Relaxed crystal structures

HfMnCo4Al2 (P4/mmm), relaxed in r2SCAN:
{"group": "P4/mmm", "cell": {"a": 4.101, "c": 5.918}, "sites": [["Co", "4i", 0, 0.5, 0.2377], ["Mn", "1a", 0, 0, 0], ["Hf", "1d", 0.5, 0.5, 0.5], ["Al", "1c", 0.5, 0.5, 0], ["Al", "1b", 0, 0, 0.5]]}

Y2MnCo3 (R-3m), relaxed in r2SCAN:
{"group": "R-3m", "cell": {"a": 5.121, "c": 12.928}, "sites": [["Co", "9d", 0.5, 0, 0.5], ["Mn", "3a", 0, 0, 0], ["Y", "6c", 0, 0, 0.3788]]}

Mn2Co4AlSn (R-3m), relaxed in r2SCAN:
{"group": "R-3m", "cell": {"a": 4.105, "c": 20.204}, "sites": [["Co", "6c", 0, 0, 0.1214], ["Co", "6c", 0, 0, 0.3725], ["Mn", "6c", 0, 0, 0.2532], ["Al", "3a", 0, 0, 0], ["Sn", "3b", 0, 0, 0.5]]}

Mn2Co4AlSi (R-3m), relaxed in r2SCAN:
{"group": "R-3m", "cell": {"a": 3.974, "c": 19.466}, "sites": [["Co", "6c", 0, 0, 0.1273], ["Co", "6c", 0, 0, 0.3777], ["Mn", "6c", 0, 0, 0.2509], ["Al", "3a", 0, 0, 0], ["Si", "3b", 0, 0, 0.5]]}

CoTe (P4/nmm), relaxed in r2SCAN:
{"group": "P4/nmm", "origin": 2, "cell": {"a": 3.853, "c": 6.213}, "sites": [["Co", "2a", 0.75, 0.25, 0], ["Te", "2c", 0.25, 0.25, 0.2637]]}

Mn2Co4InSn (R-3m), relaxed in r2SCAN:
{"group": "R-3m", "cell": {"a": 4.215, "c": 20.668}, "sites": [["Co", "6c", 0, 0, 0.1256], ["Co", "6c", 0, 0, 0.3758], ["Mn", "6c", 0, 0, 0.2503], ["In", "3a", 0, 0, 0], ["Sn", "3b", 0, 0, 0.5]]}

ScMnCo4Al2 (P4/mmm), relaxed in PBEsol:
{"group": "P4/mmm", "cell": {"a": 4.068, "c": 5.774}, "sites": [["Co", "4i", 0, 0.5, 0.2328], ["Mn", "1a", 0, 0, 0], ["Sc", "1d", 0.5, 0.5, 0.5], ["Al", "1c", 0.5, 0.5, 0], ["Al", "1b", 0, 0, 0.5]]}

ScMnCo4Al2 (P4/mmm), relaxed in r2SCAN:
{"group": "P4/mmm", "cell": {"a": 4.079, "c": 5.991}, "sites": [["Co", "4i", 0, 0.5, 0.2349], ["Mn", "1a", 0, 0, 0], ["Sc", "1d", 0.5, 0.5, 0.5], ["Al", "1c", 0.5, 0.5, 0], ["Al", "1b", 0, 0, 0.5]]}

TiMnCo4Zn2 (P4/mmm), relaxed in PBEsol:
{"group": "P4/mmm", "cell": {"a": 4.021, "c": 5.61}, "sites": [["Co", "4i", 0, 0.5, 0.2423], ["Mn", "1a", 0, 0, 0], ["Ti", "1d", 0.5, 0.5, 0.5], ["Zn", "1c", 0.5, 0.5, 0], ["Zn", "1b", 0, 0, 0.5]]}

ScMnCo4Al2 (I41/amd), relaxed in r2SCAN:
{"group": "I4_1/amd", "origin": 1, "cell": {"a": 5.854, "c": 11.57}, "sites": [["Co", "16f", 0.236, 0.25, 0.125], ["Mn", "4a", 0, 0, 0], ["Sc", "4b", 0, 0, 0.5], ["Al", "8e", 0, 0, 0.2507]]}

ScMnCo4Al2 (R-3m), relaxed in r2SCAN:
{"group": "R-3m", "cell": {"a": 4.087, "c": 20.203}, "sites": [["Co", "6c", 0, 0, 0.1216], ["Co", "6c", 0, 0, 0.3731], ["Al", "6c", 0, 0, 0.2532], ["Mn", "3a", 0, 0, 0], ["Sc", "3b", 0, 0, 0.5]]}
